Relaxed structures: P4/nmm CaHI(001) on P63/mmc BN(0001)

5 cells of CaHI(001) on 15 of BN(0001), with [2-10] along [7-5-20]; the film is strained by +2.5% and −1.4% in the plane and −0.5% along its normal. The learned potential PET-MAD placed the film on the substrate, for up to three pairs of terminations. DFT then relaxed up to 6 Å on each side of the interface, with the rest of the substrate held and the rest of the film rigid, and the same atoms of each slab alone.

The interface (90 B, 30 Ca, 30 H, 30 I and 90 N atoms), relaxed in r2SCAN+rVV10:
270
Lattice="-2.5023 8.6682 0 -8.758 -2.1671 0 0 0 57.6" pbc="T T F"
N -7.49 -1.444 7.248
B -8.741 -0.722 7.248
B -6.239 -0.722 7.248
B -3.737 -0.722 7.248
N -8.741 0.723 7.248
N -6.239 0.723 7.248
N -3.737 0.723 7.248
N -1.235 0.723 7.248
B -7.49 1.445 7.248
B -4.988 1.445 7.248
B -2.486 1.445 7.248
N -9.993 2.89 7.248
N -7.49 2.89 7.248
N -4.988 2.89 7.248
N -2.486 2.89 7.248
B -8.741 3.612 7.248
B -6.239 3.612 7.248
B -3.737 3.612 7.248
B -1.234 3.612 7.248
N -8.741 5.057 7.248
N -6.239 5.057 7.248
N -3.737 5.057 7.248
B -9.992 5.779 7.248
B -7.49 5.779 7.248
B -4.988 5.779 7.248
B -2.486 5.779 7.248
N -7.49 7.224 7.248
N -4.988 7.224 7.248
N -2.486 7.224 7.248
B -3.737 7.946 7.248
B -7.516 -1.454 10.571
N -8.768 -0.732 10.571
N -6.265 -0.732 10.571
N -3.763 -0.732 10.571
B -8.768 0.713 10.571
B -6.265 0.713 10.571
B -3.763 0.713 10.571
B -1.261 0.713 10.571
N -7.517 1.436 10.571
N -5.014 1.436 10.571
N -2.512 1.436 10.571
B -10.019 2.88 10.571
B -7.516 2.88 10.571
B -5.014 2.88 10.571
B -2.512 2.88 10.571
N -8.768 3.603 10.571
N -6.265 3.603 10.571
N -3.763 3.603 10.571
N -1.261 3.603 10.571
B -8.768 5.047 10.571
B -6.265 5.047 10.571
B -3.763 5.047 10.571
N -10.019 5.77 10.571
N -7.517 5.77 10.571
N -5.014 5.77 10.571
N -2.512 5.77 10.571
B -7.516 7.214 10.571
B -5.014 7.214 10.571
B -2.512 7.214 10.571
N -3.763 7.937 10.571
N -7.507 -1.445 13.94
B -8.758 -0.722 13.94
B -6.256 -0.722 13.94
B -3.753 -0.722 13.94
N -8.758 0.722 13.94
N -6.256 0.722 13.94
N -3.753 0.722 13.94
N -1.251 0.722 13.94
B -7.507 1.445 13.94
B -5.005 1.445 13.94
B -2.502 1.445 13.94
N -10.009 2.889 13.94
N -7.507 2.889 13.94
N -5.005 2.889 13.94
N -2.502 2.889 13.94
B -8.758 3.612 13.94
B -6.256 3.612 13.94
B -3.753 3.612 13.94
B -1.251 3.612 13.94
N -8.758 5.056 13.94
N -6.256 5.056 13.94
N -3.753 5.056 13.94
B -10.009 5.779 13.94
B -7.507 5.779 13.94
B -5.005 5.779 13.94
B -2.502 5.779 13.94
N -7.507 7.223 13.94
N -5.005 7.223 13.94
N -2.502 7.223 13.94
B -3.753 7.946 13.94
B -7.507 -1.445 17.175
N -8.758 -0.722 17.175
N -6.256 -0.722 17.175
N -3.753 -0.722 17.175
B -8.758 0.722 17.175
B -6.256 0.722 17.175
B -3.753 0.722 17.175
B -1.251 0.722 17.175
N -7.507 1.445 17.175
N -5.005 1.445 17.175
N -2.502 1.445 17.175
B -10.009 2.889 17.175
B -7.507 2.889 17.175
B -5.005 2.889 17.175
B -2.502 2.889 17.175
N -8.758 3.612 17.175
N -6.256 3.612 17.175
N -3.753 3.612 17.175
N -1.251 3.612 17.175
B -8.758 5.056 17.175
B -6.256 5.056 17.175
B -3.753 5.056 17.175
N -10.009 5.779 17.175
N -7.507 5.779 17.175
N -5.005 5.779 17.175
N -2.502 5.779 17.175
B -7.507 7.223 17.175
B -5.005 7.223 17.175
B -2.502 7.223 17.175
N -3.753 7.946 17.175
N -7.513 -1.443 20.518
B -8.764 -0.721 20.518
B -6.261 -0.721 20.518
B -3.76 -0.721 20.517
N -8.764 0.724 20.519
N -6.262 0.724 20.518
N -3.76 0.724 20.518
N -1.257 0.724 20.518
B -7.513 1.446 20.519
B -5.011 1.446 20.518
B -2.509 1.446 20.518
N -10.016 2.891 20.521
N -7.513 2.891 20.52
N -5.011 2.891 20.52
N -2.508 2.891 20.519
B -8.764 3.613 20.52
B -6.262 3.613 20.52
B -3.759 3.613 20.52
B -1.257 3.613 20.519
N -8.764 5.058 20.52
N -6.262 5.058 20.52
N -3.76 5.058 20.52
B -10.015 5.781 20.519
B -7.513 5.78 20.519
B -5.011 5.78 20.519
B -2.509 5.781 20.52
N -7.513 7.225 20.518
N -5.011 7.225 20.518
N -2.508 7.225 20.519
B -3.759 7.948 20.517
B -7.538 -1.444 23.828
N -8.789 -0.721 23.842
N -6.287 -0.721 23.826
N -3.784 -0.721 23.828
B -8.788 0.724 23.838
B -6.287 0.723 23.83
B -3.784 0.724 23.828
B -1.283 0.724 23.834
N -7.537 1.445 23.82
N -2.533 1.446 23.813
B -7.538 2.89 23.842
B -2.533 2.891 23.84
B -8.789 5.059 23.841
B -6.286 5.058 23.848
N -10.04 5.78 23.823
N -5.035 5.781 23.84
B -7.538 7.226 23.834
B -5.036 7.225 23.837
B -2.533 7.225 23.842
N -3.784 7.948 23.848
N -5.035 1.446 23.851
B -10.04 2.891 23.855
B -5.036 2.891 23.851
N -8.789 3.614 23.854
N -6.287 3.613 23.852
N -3.784 3.612 23.853
N -1.282 3.613 23.856
B -3.785 5.058 23.85
N -7.537 5.781 23.85
N -2.534 5.78 23.854
I -5.013 -0.965 27.408
I -2.008 1.636 27.405
I -7.768 2.071 27.413
I -4.761 4.666 27.407
I -10.518 5.097 27.412
Ca -7.89 -0.751 28.974
Ca -4.887 1.85 28.973
Ca -1.885 4.45 28.977
Ca -7.639 4.885 28.975
Ca -4.637 7.484 28.973
H -0.633 0.116 30.177
H -3.511 0.332 30.173
H -6.389 0.55 30.176
H -9.266 0.765 30.176
H -3.386 3.149 30.177
H -6.263 3.367 30.175
H -9.142 3.584 30.178
H -3.262 5.966 30.175
H -6.138 6.185 30.176
H -9.016 6.401 30.174
Ca -5.013 -0.967 31.374
Ca -2.01 1.632 31.374
Ca -7.765 2.066 31.373
Ca -4.763 4.666 31.374
Ca -10.518 5.1 31.373
I -7.89 -0.751 32.935
I -4.887 1.849 32.935
I -1.885 4.45 32.935
I -7.64 4.883 32.935
I -4.637 7.484 32.935
I -5.012 -0.968 36.102
I -2.01 1.633 36.102
I -7.765 2.066 36.102
I -4.762 4.667 36.102
I -10.518 5.1 36.102
Ca -7.89 -0.751 37.666
Ca -4.887 1.849 37.666
Ca -1.885 4.45 37.666
Ca -7.64 4.883 37.666
Ca -4.637 7.484 37.666
H -0.633 0.116 38.874
H -3.511 0.332 38.874
H -6.389 0.549 38.874
H -9.266 0.766 38.874
H -3.386 3.15 38.874
H -6.264 3.366 38.874
H -9.141 3.583 38.874
H -3.261 5.967 38.874
H -6.138 6.183 38.874
H -9.016 6.4 38.874
Ca -5.012 -0.968 40.082
Ca -2.01 1.633 40.082
Ca -7.765 2.066 40.082
Ca -4.762 4.667 40.082
Ca -10.518 5.1 40.082
I -7.89 -0.751 41.645
I -4.887 1.849 41.645
I -1.885 4.45 41.645
I -7.64 4.883 41.645
I -4.637 7.484 41.645
I -5.012 -0.968 44.813
I -2.01 1.633 44.813
I -7.765 2.066 44.813
I -4.762 4.667 44.813
I -10.518 5.1 44.813
Ca -7.89 -0.751 46.377
Ca -4.887 1.849 46.377
Ca -1.885 4.45 46.377
Ca -7.64 4.883 46.377
Ca -4.637 7.484 46.377
H -0.635 0.113 47.584
H -3.512 0.331 47.578
H -6.391 0.547 47.584
H -9.267 0.765 47.578
H -3.388 3.147 47.584
H -6.264 3.365 47.578
H -9.143 3.581 47.584
H -3.261 5.966 47.578
H -6.14 6.181 47.584
H -9.017 6.399 47.578
Ca -5.013 -0.969 48.785
Ca -2.01 1.631 48.785
Ca -7.766 2.065 48.785
Ca -4.763 4.665 48.785
Ca -10.518 5.099 48.785
I -7.889 -0.753 50.37
I -4.886 1.848 50.37
I -1.883 4.448 50.37
I -7.639 4.882 50.37
I -4.636 7.482 50.37

The strained slab of P4/nmm CaHI(001) alone (30 Ca, 30 H and 30 I atoms), relaxed in r2SCAN+rVV10:
90
Lattice="-2.5023 8.6682 0 -8.758 -2.1671 0 0 0 36" pbc="T T F"
I -5.01 -0.969 6.515
I -2.01 1.631 6.515
I -7.763 2.066 6.516
I -4.762 4.664 6.515
I -10.514 5.099 6.515
Ca -7.892 -0.751 8.1
Ca -4.889 1.85 8.099
Ca -1.887 4.452 8.1
Ca -7.64 4.885 8.098
Ca -4.638 7.484 8.098
H -0.635 0.114 9.303
H -3.513 0.331 9.298
H -6.391 0.546 9.304
H -9.268 0.764 9.302
H -3.389 3.147 9.304
H -6.263 3.366 9.3
H -9.143 3.58 9.302
H -3.262 5.965 9.302
H -6.138 6.181 9.304
H -9.018 6.399 9.299
Ca -5.013 -0.97 10.51
Ca -2.011 1.63 10.508
Ca -7.766 2.065 10.505
Ca -4.763 4.665 10.509
Ca -10.518 5.097 10.51
I -7.887 -0.754 12.05
I -4.884 1.846 12.05
I -1.882 4.447 12.05
I -7.637 4.88 12.05
I -4.634 7.481 12.05
I -5.01 -0.971 15.218
I -2.007 1.629 15.218
I -7.762 2.063 15.218
I -4.759 4.663 15.218
I -10.515 5.097 15.218
Ca -7.887 -0.754 16.781
Ca -4.884 1.846 16.781
Ca -1.882 4.447 16.781
Ca -7.637 4.88 16.781
Ca -4.634 7.481 16.781
H -0.63 0.113 17.989
H -3.508 0.329 17.989
H -6.386 0.546 17.989
H -9.263 0.763 17.989
H -3.383 3.146 17.989
H -6.261 3.363 17.989
H -9.138 3.58 17.989
H -3.258 5.964 17.989
H -6.135 6.18 17.989
H -9.013 6.397 17.989
Ca -5.01 -0.971 19.197
Ca -2.007 1.629 19.197
Ca -7.762 2.063 19.197
Ca -4.759 4.663 19.197
Ca -10.515 5.097 19.197
I -7.887 -0.754 20.761
I -4.884 1.846 20.761
I -1.882 4.447 20.761
I -7.637 4.88 20.761
I -4.634 7.481 20.761
I -5.01 -0.971 23.929
I -2.007 1.629 23.929
I -7.762 2.063 23.929
I -4.759 4.663 23.929
I -10.515 5.097 23.929
Ca -7.887 -0.754 25.492
Ca -4.884 1.846 25.492
Ca -1.882 4.447 25.492
Ca -7.637 4.88 25.492
Ca -4.634 7.481 25.492
H -0.633 0.11 26.699
H -3.509 0.328 26.694
H -6.388 0.544 26.699
H -9.264 0.762 26.694
H -3.385 3.144 26.699
H -6.261 3.362 26.694
H -9.14 3.578 26.699
H -3.259 5.963 26.694
H -6.138 6.178 26.699
H -9.014 6.396 26.694
Ca -5.01 -0.972 27.9
Ca -2.008 1.628 27.9
Ca -7.763 2.062 27.9
Ca -4.76 4.662 27.9
Ca -10.515 5.096 27.9
I -7.886 -0.756 29.485
I -4.883 1.845 29.485
I -1.881 4.445 29.485
I -7.636 4.879 29.485
I -4.633 7.479 29.485
